Relaxed point defects in CdGeCu2Te2Se2 (Fmm2)

Each is one defect in a periodic cell, named by the atoms that it adds and removes. Nearby atoms may have rearranged, and its site needn't be the most stable one. Unless it was free, the lattice is the bulk crystal's, which may come from another functional.

One Se vacancy (Cd6Cu12Ge6Se11Te12, charge -2), loosely relaxed in r2SCAN+rVV10:
47
Lattice="-8.4512 4.2035 5.7197 -8.4512 4.2035 -5.7197 -8.4512 -8.407 0" pbc="T T T"
Cd -12.737 0.006 -5.619
Te -14.925 -4.172 -4.248
Te -10.409 4.246 -4.237
Te -14.948 0.013 -3.968
Te -10.464 0.013 -4.008
Cu -19.022 -2.169 -2.664
Cu -10.499 2.214 -2.682
Cu -6.365 2.236 -2.657
Cu -14.765 -2.192 -2.643
Cu -10.551 -2.071 -2.553
Cu -14.783 2.063 -2.494
Se -16.895 -2.297 -1.433
Se -8.451 -2.2 -1.367
Se -21.116 -1.969 -1.441
Se -12.701 -1.99 -1.4
Se -12.617 1.853 -1.433
Se -4.255 1.945 -1.382
Se -16.91 2.213 -1.359
Se -8.457 2.205 -1.397
Ge -8.428 -4.418 -0.115
Cd -12.693 4.141 -0.059
Ge -8.452 4.175 0.038
Cd -12.587 -4.207 0.114
Cd -16.912 -0.068 0.053
Ge -12.674 -0.057 0.126
Cd -8.433 -0.03 0.108
Ge -4.165 0.004 0.141
Ge -16.886 4.207 0.069
Ge -21.174 -0.095 0.158
Te -14.894 -4.289 1.698
Te -10.374 -4.182 1.744
Te -10.479 4.097 1.656
Te -14.85 4.245 1.714
Te -19.103 -0.035 1.829
Te -14.725 -0.03 1.832
Te -10.665 0.018 1.815
Te -6.183 -0.019 1.801
Cu -19.146 -2.25 3.058
Cu -14.678 -2.225 3.092
Cu -10.588 -2.12 3.208
Cu -14.81 2.148 3.168
Cu -6.413 2.062 3.249
Cu -10.496 2.098 3.296
Se -12.692 2.289 4.345
Se -12.686 -2.335 4.418
Se -8.438 2.019 4.509
Cd -16.956 -2.989 4.56

One Te vacancy (Cd6Cu12Ge6Se12Te11, charge -2), loosely relaxed in r2SCAN+rVV10:
47
Lattice="-8.4512 4.2035 5.7197 -8.4512 4.2035 -5.7197 -8.4512 -8.407 0" pbc="T T T"
Te -10.355 4.274 -4.159
Te -14.902 -0.018 -4.059
Te -10.456 0.005 -4.043
Cu -10.607 -2.187 -2.747
Cu -10.596 2.19 -2.73
Cu -19.093 -2.119 -2.63
Cu -14.762 2.084 -2.59
Cu -14.942 -1.888 -2.37
Cu -6.381 1.778 -2.158
Se -12.771 -2.218 -1.662
Se -8.524 -2.229 -1.495
Se -12.637 2.022 -1.472
Se -16.999 -2.308 -1.427
Se -21.183 -1.849 -1.428
Se -4.169 1.894 -1.401
Se -16.882 2.211 -1.401
Se -8.524 2.252 -1.427
Cd -12.621 4.265 -0.103
Cd -12.683 -4.232 -0.002
Ge -8.479 -4.19 -0.004
Ge -12.602 -0.103 -0.024
Cd -8.433 -0.031 0.044
Ge -16.893 4.188 0.023
Cd -24.599 -0.064 0.137
Ge -4.089 -0.065 0.097
Cd -17 -0.038 0.1
Ge -8.462 4.179 0.093
Ge -21.699 0.004 0.176
Te -19.336 -0.073 1.584
Te -14.844 4.354 1.646
Te -10.456 -4.177 1.709
Te -14.89 -4.137 1.719
Te -6.168 -0.002 1.686
Te -14.735 0.096 1.674
Te -10.481 4.216 1.726
Te -10.557 0.073 1.822
Cu -18.954 -2.067 3.127
Cu -14.797 -1.988 3.108
Cu -6.338 2.122 3.079
Cu -14.84 2.222 3.077
Cu -10.562 -2.083 3.161
Cu -10.562 2.171 3.226
Se -12.717 -2.337 4.286
Se -8.421 1.954 4.314
Se -12.741 2.231 4.281
Se -16.885 -2.005 4.36
Cd -12.666 -0.076 5.653

One Cu vacancy (Cd6Cu11Ge6Se12Te12, charge -1), loosely relaxed in r2SCAN+rVV10:
47
Lattice="-8.4512 4.2035 5.7197 -8.4512 4.2035 -5.7197 -8.4512 -8.407 0" pbc="T T T"
Cd -16.781 -4.215 -5.626
Cd -12.768 -0.028 -5.648
Te -10.462 -0.012 -4.027
Te -10.648 4.235 -4.02
Te -14.588 -3.995 -3.913
Te -14.96 -0.139 -3.926
Cu -14.77 2.031 -2.664
Cu -10.577 2.104 -2.609
Cu -6.358 2.246 -2.649
Cu -19.019 -2.081 -2.537
Cu -10.59 -2.107 -2.539
Se -16.888 -2.372 -1.49
Se -12.734 -1.862 -1.498
Se -8.442 -2.28 -1.436
Se -21.167 -1.944 -1.431
Se -12.671 1.93 -1.412
Se -4.248 1.929 -1.441
Se -16.889 2.25 -1.446
Se -8.477 2.251 -1.418
Cd -12.688 -4.124 -0.083
Cd -16.863 -0.112 -0.082
Ge -12.625 -0.026 0.048
Cd -8.439 -0.018 0.009
Cd -12.67 4.194 0.009
Ge -8.424 -4.19 0.09
Ge -21.138 -0.031 0.093
Ge -4.21 -0.006 0.05
Ge -16.898 4.18 0.051
Ge -8.495 4.202 0.052
Te -14.9 -4.173 1.676
Te -10.492 -4.208 1.669
Te -19.066 0.023 1.673
Te -14.662 0.015 1.683
Te -10.643 0.005 1.736
Te -6.212 -0.018 1.707
Te -10.47 4.221 1.739
Te -14.896 4.287 1.716
Cu -19.017 -2.059 3.145
Cu -14.794 -2.081 3.149
Cu -10.567 -2.135 3.138
Cu -14.787 2.141 3.094
Cu -6.368 2.113 3.1
Cu -10.57 2.115 3.151
Se -12.676 -2.299 4.316
Se -16.914 -1.936 4.331
Se -8.451 1.942 4.319
Se -12.704 2.238 4.313

One Cd vacancy (Cd5Cu12Ge6Se12Te12, charge -2), loosely relaxed in r2SCAN+rVV10:
47
Lattice="-8.4512 4.2035 5.7197 -8.4512 4.2035 -5.7197 -8.4512 -8.407 0" pbc="T T T"
Cd -12.671 -0.01 -5.713
Te -14.933 -4.23 -4.266
Te -10.416 4.21 -4.251
Te -14.907 -0.008 -4.02
Te -10.43 0.012 -4.025
Cu -19.043 -2.235 -2.668
Cu -14.802 -2.242 -2.703
Cu -10.567 2.213 -2.686
Cu -6.324 2.217 -2.656
Cu -10.584 -2.089 -2.602
Cu -14.786 2.092 -2.595
Se -12.733 -1.963 -1.465
Se -12.644 1.934 -1.452
Se -16.907 -2.306 -1.44
Se -8.455 -2.231 -1.429
Se -21.124 -1.934 -1.438
Se -4.242 1.914 -1.429
Se -16.921 2.212 -1.428
Se -8.465 2.269 -1.434
Cd -12.686 -4.227 0.005
Ge -8.457 -4.221 0.005
Cd -16.921 -0.051 0.017
Ge -12.668 -0.015 0.048
Cd -8.42 0.017 0.031
Ge -16.88 4.2 0.01
Cd -12.645 4.205 0
Ge -21.209 -0.023 0.114
Ge -4.132 0.001 0.127
Ge -8.442 4.19 0.073
Te -14.897 -4.196 1.744
Te -10.449 -4.228 1.699
Te -19.146 -0.008 1.723
Te -14.681 -0.006 1.717
Te -10.661 0.039 1.737
Te -6.192 0.018 1.732
Te -14.88 4.229 1.702
Te -10.438 4.218 1.741
Cu -10.591 -2.121 3.118
Cu -14.776 2.119 3.13
Cu -18.963 -2.08 3.209
Cu -14.861 -2.091 3.199
Cu -10.485 2.117 3.224
Cu -6.404 2.087 3.206
Se -12.693 -2.296 4.313
Se -12.675 2.281 4.319
Se -16.912 -1.989 4.429
Se -8.437 1.991 4.458

One Ge vacancy (Cd6Cu12Ge5Se12Te12, charge -4), loosely relaxed in r2SCAN+rVV10:
47
Lattice="-8.4512 4.2035 5.7197 -8.4512 4.2035 -5.7197 -8.4512 -8.407 0" pbc="T T T"
Te -14.7 -4.222 -3.973
Te -14.868 0.021 -4.027
Te -10.44 0.051 -4.016
Te -10.639 4.242 -3.953
Cu -14.902 -2.088 -2.559
Cu -10.586 -2.07 -2.589
Cu -14.753 2.12 -2.581
Cu -18.924 -2.006 -2.549
Cu -10.457 2.117 -2.476
Cu -6.425 2.057 -2.495
Se -16.914 -2.344 -1.361
Se -8.457 -2.262 -1.415
Se -21.102 -1.965 -1.404
Se -12.724 -1.942 -1.439
Se -12.649 1.929 -1.399
Se -4.238 1.917 -1.41
Se -16.912 2.228 -1.436
Se -8.432 2.354 -1.284
Cd -16.922 -0.145 -0.112
Cd -8.43 0.105 -0.108
Ge -8.445 -4.237 0.04
Cd -21.099 4.179 -0.016
Ge -16.883 4.184 0.042
Cd -12.884 -4.226 0.108
Ge -21.136 -0.031 0.077
Ge -12.676 -0.024 0.065
Ge -4.202 -0.011 0.08
Cd -12.46 4.201 0.167
Te -15.103 -4.198 1.612
Te -10.505 -4.19 1.612
Te -10.214 4.179 1.618
Te -19.109 0.005 1.731
Te -14.708 -0.015 1.703
Te -10.649 0.008 1.707
Te -6.232 0.025 1.725
Te -14.848 4.238 1.654
Cu -19.061 -2.218 3.06
Cu -14.784 -2.194 3.076
Cu -10.566 -2.126 3.105
Cu -14.824 2.122 3.081
Cu -10.601 2.183 3.079
Cu -6.3 2.212 3.102
Se -16.925 -1.958 4.246
Se -12.673 -2.292 4.294
Se -8.46 1.903 4.255
Se -12.724 2.249 4.293
Cd -8.454 4.179 5.702

One Ge vacancy (Cd6Cu12Ge5Se12Te12, charge -2, atomic moments summing to 1.5 μB), relaxed in r2SCAN+rVV10:
47
Lattice="-8.4512 4.2035 5.7197 -8.4512 4.2035 -5.7197 -8.4512 -8.407 0" pbc="T T T"
Te -14.682 -4.225 -3.981
Te -14.882 0.042 -4.025
Te -10.419 0.036 -3.998
Te -10.638 4.242 -3.963
Cu -14.888 -2.073 -2.593
Cu -10.596 -2.09 -2.584
Cu -18.944 -1.993 -2.562
Cu -14.772 2.136 -2.575
Cu -10.441 2.129 -2.498
Cu -6.448 2.054 -2.506
Se -16.913 -2.289 -1.404
Se -8.453 -2.279 -1.421
Se -21.115 -1.942 -1.424
Se -12.731 -1.945 -1.43
Se -12.641 1.919 -1.426
Se -4.255 1.91 -1.416
Se -16.912 2.228 -1.424
Se -8.442 2.392 -1.284
Cd -8.428 0.105 -0.159
Cd -16.901 -0.113 -0.06
Ge -8.469 -4.226 0.047
Cd -21.077 4.173 0.003
Cd -16.892 8.382 -0.004
Cd -12.938 -4.216 0.075
Ge -21.12 -0.015 0.077
Ge -12.681 -0.016 0.068
Ge -4.192 -0.018 0.08
Ge -16.866 4.162 0.063
Cd -12.439 4.182 0.09
Te -15.193 -4.247 1.641
Te -10.547 -4.165 1.636
Te -10.169 4.2 1.645
Te -19.109 -0.004 1.729
Te -14.688 -0.043 1.727
Te -10.628 0.027 1.679
Te -6.239 0.013 1.689
Te -14.812 4.232 1.659
Cu -14.795 -2.251 3.086
Cu -19.07 -2.217 3.098
Cu -10.558 -2.083 3.108
Cu -14.8 2.11 3.088
Cu -10.591 2.173 3.09
Cu -6.312 2.151 3.123
Se -12.678 -2.29 4.291
Se -16.928 -1.946 4.275
Se -8.457 1.884 4.291
Se -12.698 2.247 4.292

One Ge vacancy (Cd6Cu12Ge5Se12Te12, charge -3, atomic moments summing to 0.7 μB), relaxed in r2SCAN+rVV10:
47
Lattice="-8.4512 4.2035 5.7197 -8.4512 4.2035 -5.7197 -8.4512 -8.407 0" pbc="T T T"
Te -14.692 -4.219 -3.96
Te -14.891 0.035 -4.05
Te -10.417 0.034 -4.006
Te -10.626 4.246 -3.952
Cu -14.933 -2.064 -2.577
Cu -10.612 -2.093 -2.591
Cu -18.933 -1.994 -2.574
Cu -14.754 2.123 -2.585
Cu -6.432 2.044 -2.497
Cu -10.441 2.119 -2.492
Se -16.94 -2.346 -1.36
Se -8.458 -2.27 -1.442
Se -21.116 -1.948 -1.426
Se -12.753 -1.93 -1.446
Se -12.636 1.918 -1.415
Se -4.24 1.914 -1.414
Se -16.904 2.231 -1.439
Se -8.435 2.349 -1.276
Cd -16.908 -0.137 -0.117
Cd -8.423 0.084 -0.122
Ge -8.479 -4.209 0.041
Cd -21.083 4.171 -0.005
Cd -16.888 8.381 0.005
Cd -12.957 -4.21 0.069
Ge -21.138 -0.032 0.087
Ge -12.675 -0.018 0.073
Ge -4.182 -0.02 0.087
Ge -16.853 4.16 0.06
Cd -12.402 4.202 0.084
Te -10.558 -4.168 1.609
Te -14.788 4.236 1.648
Te -15.2 -4.206 1.654
Te -19.103 -0.001 1.711
Te -14.704 -0.019 1.706
Te -10.635 0.012 1.7
Te -6.222 0.018 1.707
Te -10.155 4.187 1.666
Cu -19.064 -2.206 3.079
Cu -14.8 -2.197 3.099
Cu -10.569 -2.106 3.123
Cu -14.797 2.124 3.082
Cu -10.577 2.169 3.102
Cu -6.32 2.193 3.102
Se -12.684 -2.302 4.3
Se -16.929 -1.942 4.283
Se -8.447 1.885 4.298
Se -12.693 2.247 4.286

One Ge vacancy (Cd6Cu12Ge5Se12Te12, charge -1, atomic moments summing to 0.8 μB), relaxed in r2SCAN+rVV10:
47
Lattice="-8.4512 4.2035 5.7197 -8.4512 4.2035 -5.7197 -8.4512 -8.407 0" pbc="T T T"
Te -14.683 -4.205 -3.974
Te -10.411 0.019 -3.989
Te -14.893 0.062 -4.038
Te -10.636 4.239 -3.959
Cu -10.611 -2.106 -2.581
Cu -18.952 -1.991 -2.567
Cu -14.885 -2.038 -2.599
Cu -14.774 2.142 -2.575
Cu -10.435 2.12 -2.503
Cu -6.437 2.063 -2.512
Se -16.919 -2.272 -1.423
Se -8.46 -2.28 -1.432
Se -21.135 -1.942 -1.439
Se -12.744 -1.945 -1.424
Se -12.633 1.92 -1.431
Se -4.249 1.906 -1.425
Se -16.911 2.229 -1.428
Se -8.442 2.381 -1.289
Cd -8.43 0.09 -0.159
Cd -16.897 -0.104 -0.06
Cd -12.976 -4.221 0.045
Ge -8.489 -4.215 0.047
Cd -21.065 4.16 0.007
Cd -16.89 8.375 0.004
Ge -21.127 -0.027 0.081
Ge -12.678 -0.01 0.072
Ge -4.179 -0.032 0.079
Ge -16.843 4.145 0.079
Cd -12.388 4.189 0.056
Te -10.583 -4.158 1.639
Te -15.273 -4.223 1.654
Te -19.112 -0.011 1.719
Te -14.688 -0.035 1.726
Te -10.625 0.021 1.684
Te -6.235 0.014 1.678
Te -14.768 4.226 1.671
Te -10.082 4.187 1.663
Cu -19.064 -2.222 3.088
Cu -14.816 -2.237 3.099
Cu -10.57 -2.083 3.129
Cu -14.79 2.11 3.107
Cu -10.573 2.17 3.098
Cu -6.338 2.169 3.099
Se -12.701 -2.304 4.294
Se -16.936 -1.938 4.297
Se -8.451 1.866 4.315
Se -12.674 2.238 4.286

One interstitial Se atom (Cd6Cu12Ge6Se13Te12, charge -2), relaxed in r2SCAN+rVV10:
49
Lattice="-8.4512 4.2035 5.7197 -8.4512 4.2035 -5.7197 -8.4512 -8.407 0" pbc="T T T"
Cd -12.607 0.151 -5.65
Cd -8.529 4.235 -5.527
Te -10.89 4.386 -4.098
Te -14.909 -0.048 -4.027
Te -14.674 -4.309 -3.926
Te -10.439 0.172 -3.872
Cu -5.708 1.888 -2.822
Cu -14.8 -2.156 -2.601
Cu -19.023 -1.987 -2.623
Cu -11.029 2.357 -2.582
Cu -10.516 -1.973 -2.509
Cu -15.182 1.826 -2.372
Se -8.85 2.73 -1.808
Se -12.107 -6.397 -1.603
Se -16.919 -2.089 -1.427
Se -12.679 -2.056 -1.422
Se -21.144 -1.723 -1.421
Se -12.93 1.688 -1.358
Se -8.406 -2.344 -1.349
Se -17.182 2.304 -1.237
Se -6.672 1.181 -0.717
Cd -12.67 4.205 -0.356
Cd -12.691 -4.371 -0.077
Ge -16.979 -4.134 -0.105
Ge -8.463 -4.329 0.026
Ge -4.565 0.251 -0.028
Ge -12.558 -0.17 0.094
Cd -16.744 0.047 0.085
Ge -16.932 4.304 0.128
Ge -21.077 0.089 0.165
Cd -8.133 -0.528 0.62
Te -14.758 4.084 1.515
Te -10.519 4.275 1.54
Te -14.928 -4.309 1.605
Te -10.485 -4.094 1.678
Te -18.995 0.163 1.728
Te -14.55 -0.053 1.763
Te -10.582 0.117 1.758
Te -5.965 -0.171 2.409
Cu -18.563 -2.044 2.872
Cu -14.64 -2.242 3.019
Cu -10.699 -2.002 3.132
Cu -14.774 2.07 3.15
Cu -10.621 2.281 3.144
Cu -6.443 2.152 3.263
Se -16.692 -2.052 4.295
Se -12.712 2.363 4.345
Se -12.696 -2.177 4.414
Se -8.558 2.039 4.377

One interstitial Se atom (Cd6Cu12Ge6Se13Te12, charge -1, atomic moments summing to 0.7 μB), loosely relaxed in r2SCAN+rVV10:
49
Lattice="-8.4512 4.2035 5.7197 -8.4512 4.2035 -5.7197 -8.4512 -8.407 0" pbc="T T T"
Cd -8.543 4.219 -5.566
Te -10.876 4.369 -4.12
Te -14.658 -4.246 -3.992
Te -14.872 -0.043 -4.023
Te -10.451 0.11 -3.909
Cu -5.855 2 -2.751
Cu -14.796 -2.145 -2.591
Cu -19.024 -2.026 -2.617
Cu -10.892 2.297 -2.645
Cu -10.552 -2.023 -2.522
Cu -15.04 1.779 -2.27
Se -8.71 2.776 -1.86
Se -12.203 -6.368 -1.586
Se -8.425 -2.396 -1.399
Se -16.915 -2.084 -1.434
Se -12.688 -1.982 -1.418
Se -21.136 -1.806 -1.424
Se -12.818 1.824 -1.345
Se -17.113 2.32 -1.303
Se -6.773 1.202 -0.647
Ge -16.92 -4.097 -0.08
Cd -12.645 4.248 -0.135
Cd -12.67 -4.288 -0.049
Ge -8.439 -4.333 0.049
Cd -4.167 -4.086 0.027
Ge -4.573 0.22 -0.025
Ge -12.598 -0.092 0.098
Ge -21.078 0.062 0.11
Cd -16.779 0.064 0.058
Ge -16.923 4.289 0.121
Cd -8.28 -0.583 0.518
Te -14.902 -4.297 1.643
Te -14.824 4.129 1.618
Te -10.442 4.274 1.594
Te -10.46 -4.13 1.691
Te -19.028 0.136 1.701
Te -14.591 -0.055 1.751
Te -10.632 0.124 1.771
Te -6.088 -0.235 2.275
Cu -18.641 -2.018 2.947
Cu -14.665 -2.225 3.043
Cu -10.661 -2.023 3.115
Cu -14.774 2.057 3.154
Cu -6.402 2.074 3.234
Cu -10.598 2.267 3.162
Se -16.718 -2.041 4.298
Se -12.713 2.37 4.327
Se -12.671 -2.206 4.368
Se -8.517 2.012 4.365

One interstitial Te atom (Cd6Cu12Ge6Se12Te13, charge -2), loosely relaxed in r2SCAN+rVV10:
49
Lattice="-8.4512 4.2035 5.7197 -8.4512 4.2035 -5.7197 -8.4512 -8.407 0" pbc="T T T"
Cd -8.041 3.298 -4.82
Te -14.945 -0.097 -4.104
Te -10.469 0.034 -4.075
Te -10.583 4.239 -4.058
Te -14.285 -4.3 -3.172
Cu -19.067 -2.003 -2.716
Cu -14.603 1.961 -2.71
Cu -10.586 -2.035 -2.63
Cu -6.783 1.881 -2.572
Cu -10.683 2.14 -2.643
Cu -14.93 -1.992 -2.391
Se -8.468 -2.087 -1.468
Se -16.682 2.073 -1.498
Se -17.062 -2.227 -1.382
Se -21.107 -1.926 -1.443
Se -12.683 -1.689 -1.419
Se -4.525 1.599 -1.43
Se -12.665 2.029 -1.331
Se -8.727 2.262 -1.272
Cd -12.721 -4.244 -0.485
Ge -8.537 -4.087 -0.093
Ge -21.4 0.187 -0.105
Cd -21.15 3.975 -0.072
Ge -4.138 -0.25 0.026
Ge -16.923 3.977 -0.041
Ge -16.925 -4.153 0.105
Cd -16.953 -0.029 0.128
Cd -8.293 0.023 0.065
Ge -12.605 0.105 0.147
Cd -12.577 4.324 0.062
Te -14.739 -4.358 1.475
Te -10.564 -4.167 1.474
Te -19.292 0.15 1.557
Te -14.917 4.109 1.635
Te -6.099 -0.083 1.73
Te -10.529 0.134 1.711
Te -14.657 -0.127 1.75
Te -10.413 4.312 1.852
Cu -14.123 -2.341 2.831
Cu -10.108 -2.088 2.823
Cu -19.519 -1.9 3.082
Cu -14.798 2.02 3.09
Cu -6.307 2.044 3.149
Cu -10.494 2.169 3.234
Se -17.356 -1.445 3.908
Se -12.102 -2.214 4.07
Se -12.687 2.052 4.263
Se -8.381 1.795 4.376
Te -15.366 -3.075 4.99

One interstitial Te atom (Cd6Cu12Ge6Se12Te13, charge -1, atomic moments summing to 0.7 μB), loosely relaxed in r2SCAN+rVV10:
49
Lattice="-8.4512 4.2035 5.7197 -8.4512 4.2035 -5.7197 -8.4512 -8.407 0" pbc="T T T"
Cd -8.187 3.245 -4.887
Te -14.915 -0.089 -4.099
Te -10.455 0.022 -4.073
Te -10.633 4.249 -4.012
Te -14.367 -4.308 -3.376
Cu -14.617 1.968 -2.706
Cu -10.578 -2.052 -2.643
Cu -19.048 -2.022 -2.633
Cu -6.747 1.877 -2.639
Cu -10.657 2.12 -2.634
Cu -14.864 -2.029 -2.427
Se -8.469 -2.071 -1.471
Se -4.486 1.746 -1.461
Se -16.7 2.069 -1.513
Se -16.994 -2.247 -1.394
Se -21.129 -1.923 -1.441
Se -12.668 -1.793 -1.414
Se -12.653 1.961 -1.362
Se -8.671 2.274 -1.312
Cd -12.664 -4.24 -0.282
Ge -8.496 -4.045 -0.072
Ge -21.374 0.159 -0.091
Ge -4.156 -0.127 0.024
Ge -16.915 3.955 -0.038
Cd -12.573 4.273 0.017
Ge -16.914 -4.159 0.102
Cd -16.938 -0.043 0.104
Cd -8.326 0.045 0.068
Ge -12.615 0.053 0.129
Te -10.497 -4.2 1.543
Te -14.778 -4.345 1.554
Te -19.258 0.127 1.559
Te -14.894 4.094 1.603
Te -14.655 -0.09 1.74
Te -6.12 -0.078 1.719
Te -10.563 0.104 1.718
Te -10.425 4.264 1.821
Cu -14.173 -2.296 2.853
Cu -10.191 -2.096 2.888
Cu -19.41 -1.95 3.049
Cu -14.8 2.044 3.102
Cu -6.321 2.022 3.153
Cu -10.525 2.14 3.229
Se -17.241 -1.41 3.867
Se -12.177 -2.186 4.122
Se -8.405 1.753 4.348
Se -12.696 2.16 4.273
Te -15.496 -3.036 5.058
Cd -12.684 -0.122 5.662

One interstitial Cu atom (Cd6Cu13Ge6Se12Te12, charge +1), relaxed in r2SCAN+rVV10:
49
Lattice="-8.4512 4.2035 5.7197 -8.4512 4.2035 -5.7197 -8.4512 -8.407 0" pbc="T T T"
Te -14.645 -4.023 -4.039
Te -10.47 0.007 -4.007
Te -14.878 0.052 -4.029
Te -10.685 4.221 -4.03
Cu -6.359 2.15 -2.839
Cu -18.953 -2.087 -2.653
Cu -10.573 -2.073 -2.571
Cu -10.548 2.118 -2.592
Cu -14.795 2.158 -2.62
Cu -14.807 -1.938 -2.462
Se -12.675 1.885 -1.486
Se -4.273 1.918 -1.513
Se -16.934 2.215 -1.498
Se -8.421 2.27 -1.501
Se -16.91 -2.303 -1.412
Se -8.471 -2.273 -1.405
Se -21.117 -1.918 -1.38
Se -12.677 -1.948 -1.392
Cd -8.49 -8.347 -0.025
Cd -12.693 -4.27 -0.022
Cd -16.883 -0.022 -0.018
Cd -8.416 0.028 -0.028
Ge -4.247 0.031 0.037
Ge -21.046 0.089 0.044
Ge -16.957 4.078 0.04
Cd -12.572 4.096 -0.029
Ge -8.451 -4.212 0.066
Ge -12.657 0.001 0.061
Ge -8.403 4.159 0.051
Cu -14.836 6.424 0.16
Te -14.88 4.137 1.639
Te -14.874 -4.181 1.731
Te -10.477 -4.187 1.68
Te -19.077 0.048 1.714
Te -14.672 0.048 1.686
Te -10.634 0.06 1.681
Te -6.225 0.067 1.714
Te -10.407 4.244 1.707
Cu -19.04 -2.056 3.134
Cu -10.58 -2.065 3.058
Cu -14.802 -2.046 3.098
Cu -10.626 2.157 3.097
Cu -14.805 2.056 3.225
Cu -6.343 2.144 3.243
Se -12.671 -2.244 4.224
Se -16.917 -1.902 4.253
Se -8.475 1.868 4.325
Se -12.696 2.283 4.311
Cd -12.67 -0.013 5.702

One interstitial Cd atom (Cd7Cu12Ge6Se12Te12, charge +2), relaxed in r2SCAN+rVV10:
49
Lattice="-8.4512 4.2035 5.7197 -8.4512 4.2035 -5.7197 -8.4512 -8.407 0" pbc="T T T"
Cd -12.666 -1.511 -4.615
Cd -12.649 1.652 -4.539
Te -14.666 -4.216 -4.127
Te -10.676 4.325 -4.106
Te -15.005 0.041 -3.954
Te -10.306 0.033 -3.945
Cu -14.727 -2.163 -2.623
Cu -10.68 -2.154 -2.621
Cu -18.959 -2.069 -2.58
Cu -14.695 2.233 -2.644
Cu -10.641 2.234 -2.625
Cu -6.415 2.18 -2.603
Se -12.699 -6.247 -1.551
Se -8.515 -2.267 -1.469
Se -21.14 -2.088 -1.545
Se -16.855 2.32 -1.484
Se -16.852 -2.283 -1.445
Se -12.705 -1.9 -1.351
Se -12.672 1.959 -1.354
Se -8.517 2.334 -1.448
Ge -21.103 -0.215 -0.078
Cd -16.777 0.024 -0.074
Cd -8.553 0.025 -0.061
Ge -4.238 0.285 -0.081
Ge -8.514 -4.186 -0.007
Ge -16.81 4.23 -0.004
Ge -16.9 -4.176 0.075
Cd -12.678 -4.165 0.091
Ge -12.669 0.026 0.148
Cd -12.648 4.216 0.077
Te -19.072 0.006 1.571
Te -6.258 0.101 1.577
Te -10.442 -4.158 1.74
Te -14.906 -4.149 1.736
Te -14.875 4.27 1.731
Te -10.436 4.251 1.736
Te -14.677 0.056 1.765
Te -10.663 0.074 1.77
Cu -19.006 -2.022 3.087
Cu -6.382 2.123 3.091
Cu -14.761 -2.06 3.163
Cu -10.565 -2.051 3.161
Cu -14.812 2.171 3.171
Cu -10.616 2.175 3.195
Se -12.661 -2.374 4.317
Se -16.917 -1.895 4.251
Se -8.463 1.943 4.264
Se -12.719 2.425 4.354
Cd -16.896 -4.178 5.634

One interstitial Ge atom (Cd6Cu12Ge7Se12Te12, charge +2), relaxed in r2SCAN+rVV10:
49
Lattice="-8.4512 4.2035 5.7197 -8.4512 4.2035 -5.7197 -8.4512 -8.407 0" pbc="T T T"
Te -14.679 -4.191 -4.038
Te -10.405 -0.065 -4.018
Te -14.944 -0.042 -4.011
Ge -12.682 2.006 -3.96
Te -10.635 4.316 -4.043
Cu -14.801 -2.147 -2.558
Cu -14.788 2.144 -2.569
Cu -10.562 2.125 -2.588
Cu -6.392 2.129 -2.621
Cu -10.576 -2.153 -2.545
Cu -19.009 -2.056 -2.528
Se -12.693 -1.909 -1.465
Se -4.243 2.001 -1.528
Se -16.902 -2.295 -1.423
Se -8.451 -2.292 -1.445
Se -21.143 -1.921 -1.433
Se -16.916 2.272 -1.445
Se -8.475 2.273 -1.422
Se -12.667 1.999 -1.233
Cd -21.127 3.969 -0.086
Cd -12.677 -4.176 -0.038
Ge -8.493 -4.215 0.021
Cd -16.866 -0.011 -0.026
Cd -8.488 -0.036 -0.038
Ge -4.206 0.123 -0.031
Ge -16.837 4.212 0.034
Ge -12.667 -0.084 0.119
Ge -21.115 -0.019 0.067
Ge -8.466 4.197 0.072
Cd -12.652 4.368 0.139
Te -14.886 -4.205 1.665
Te -10.47 -4.232 1.671
Te -19.086 0.033 1.66
Te -14.683 -0.029 1.719
Te -10.645 -0.009 1.726
Te -6.232 0.112 1.674
Te -14.904 4.192 1.754
Te -10.42 4.207 1.768
Cu -14.83 -2.136 3.124
Cu -10.543 -2.149 3.085
Cu -19.011 -2.044 3.099
Cu -14.778 2.06 3.145
Cu -10.603 2.082 3.152
Cu -6.354 2.164 3.169
Se -12.677 -2.382 4.202
Se -16.925 -1.939 4.275
Se -8.462 1.916 4.268
Se -12.698 2.262 4.309
Cd -16.846 -4.224 5.664

Se in place of one Cu atom (Cd6Cu11Ge6Se13Te12, charge +1), relaxed in r2SCAN+rVV10:
48
Lattice="-8.4512 4.2035 5.7197 -8.4512 4.2035 -5.7197 -8.4512 -8.407 0" pbc="T T T"
Te -14.946 -0.102 -4.087
Te -10.49 0.068 -4.112
Te -10.701 4.247 -4.027
Te -14.692 -4.31 -3.947
Cu -10.321 -2.045 -2.799
Cu -19.255 -2.029 -2.677
Cu -14.8 2.005 -2.703
Cu -10.6 2.126 -2.629
Cu -6.4 2.005 -2.492
Se -14.634 -2.597 -1.864
Se -8.346 -2.205 -1.499
Se -12.701 1.915 -1.49
Se -16.901 2.317 -1.473
Se -17.223 -2.358 -1.363
Se -4.252 1.897 -1.417
Se -8.531 2.257 -1.425
Se -12.172 -1.992 -1.268
Se -21.239 -1.884 -1.349
Cd -16.91 0.038 -0.073
Cd -8.5 -8.24 -0.01
Cd -4.309 -4.151 -0.034
Ge -8.436 -4.107 -0.002
Ge -12.574 0.046 0.05
Cd -8.438 -0.01 0.007
Ge -4.256 -0.034 0.049
Ge -21.098 0.108 0.049
Ge -16.893 4.23 0.04
Cd -12.684 4.156 -0.026
Cd -12.693 -4.334 0.118
Ge -8.549 4.131 0.124
Te -14.661 -0.03 1.59
Te -14.957 -4.167 1.738
Te -10.412 -4.138 1.705
Te -19.099 0.003 1.692
Te -6.233 -0.016 1.72
Te -10.623 0.086 1.745
Te -14.89 4.21 1.688
Te -10.533 4.175 1.75
Cu -14.715 2.053 3.032
Cu -19.066 -2.107 3.116
Cu -14.8 -2.052 3.137
Cu -10.554 -2.045 3.119
Cu -6.348 2.103 3.095
Cu -10.485 2.132 3.243
Se -12.676 -2.227 4.243
Se -16.947 -1.84 4.227
Se -12.669 2.284 4.25
Se -8.39 2.009 4.358
